Relaxed point defects in BN (P63/mmc)

Each is one defect in a periodic cell, named by the atoms that it adds and removes. Nearby atoms may have rearranged, and its site needn't be the most stable one. Unless it was free, the lattice is the bulk crystal's, which may come from another functional.

One interstitial N atom (B48N49, charge -2, atomic moments summing to 0.8 μB), loosely relaxed in r2SCAN+rVV10:
97
Lattice="3.7509 -6.4968 6.5259 -7.5018 0 6.5259 -5.0012 -8.6623 0" pbc="T T T"
B -1.241 -0.718 1.062
N 0.023 -1.447 1.445
B -3.747 -9.389 1.525
N -6.242 -7.923 1.459
N -3.742 -7.937 1.54
B -5.003 -7.219 1.537
B -2.49 -2.873 1.539
B 0.016 -2.874 1.539
N -2.503 -1.448 1.45
B -2.493 -7.219 1.608
N -4.989 -5.77 1.633
N -2.489 -5.773 1.634
B -3.74 -5.049 1.635
B -1.233 -5.048 1.643
N -3.738 -3.608 1.634
N -1.237 -3.607 1.561
B -3.729 -12.287 4.901
N -4.986 -11.543 4.899
N -2.484 -11.542 4.904
B -7.498 -10.09 4.895
B -4.984 -10.099 4.899
B -2.477 -10.098 4.907
N -8.747 -9.367 4.898
N -6.239 -9.376 4.906
N -3.733 -9.372 4.908
N -1.23 -9.371 4.909
B -8.737 -7.925 4.905
B -6.23 -7.932 4.912
B -3.73 -7.926 4.918
B -1.206 -7.92 4.912
N -7.479 -7.211 4.914
N -4.983 -7.202 4.915
N -2.479 -7.203 4.915
N 0.026 -7.195 4.907
B -7.489 -5.765 4.922
B -4.995 -5.755 4.926
B -2.49 -5.76 4.915
B 0.013 -5.761 4.905
N 1.262 -5.055 4.903
N -6.245 -5.034 4.925
N -3.743 -5.034 4.917
N -1.246 -5.034 4.905
B -6.266 -3.574 4.918
B -3.752 -3.587 4.907
B -1.24 -3.595 4.899
N -4.999 -2.867 4.907
N -2.493 -2.871 4.898
B -5.02 -1.417 4.902
N 2.513 -7.206 5.877
B -3.729 -13.714 8.076
N -9.989 -10.103 8.135
B 0.016 -7.226 8.073
N 0.013 -5.773 8.092
N -6.239 -12.268 8.19
N -3.739 -12.265 8.179
B -7.491 -11.546 8.186
B -4.988 -11.542 8.216
B -2.488 -11.544 8.177
N -7.491 -10.104 8.191
N -2.489 -10.103 8.206
B -8.741 -9.383 8.171
B -1.238 -9.381 8.181
N -8.744 -7.939 8.174
N -1.241 -7.941 8.179
B -1.237 -5.056 8.179
N -6.238 -3.604 8.163
N -3.737 -3.606 8.181
B -4.989 -2.885 8.16
N -4.992 -10.102 8.283
B -6.243 -9.367 8.288
B -3.738 -9.37 8.293
B -7.484 -7.222 8.276
B -2.496 -7.223 8.277
N -7.489 -5.771 8.257
N -2.488 -5.771 8.257
B -3.75 -5.055 8.274
B -6.228 -5.048 8.269
N -6.254 -7.942 8.369
N -3.727 -7.944 8.37
N -4.991 -5.756 8.36
B -4.989 -7.212 8.756
N -4.989 -7.209 10.465
B -7.489 -14.424 11.431
N -8.735 -13.716 11.431
N -6.231 -13.7 11.432
B -8.738 -12.284 11.432
B -6.236 -12.259 11.438
N -7.484 -11.539 11.436
N -4.985 -11.544 11.446
B -7.466 -10.08 11.436
B -4.989 -10.093 11.443
N -6.224 -9.367 11.438
N -3.755 -9.364 11.442
B -6.116 -7.858 11.436
B -3.866 -7.855 11.436
N -2.503 -7.194 11.433
B -4.987 -5.9 11.431
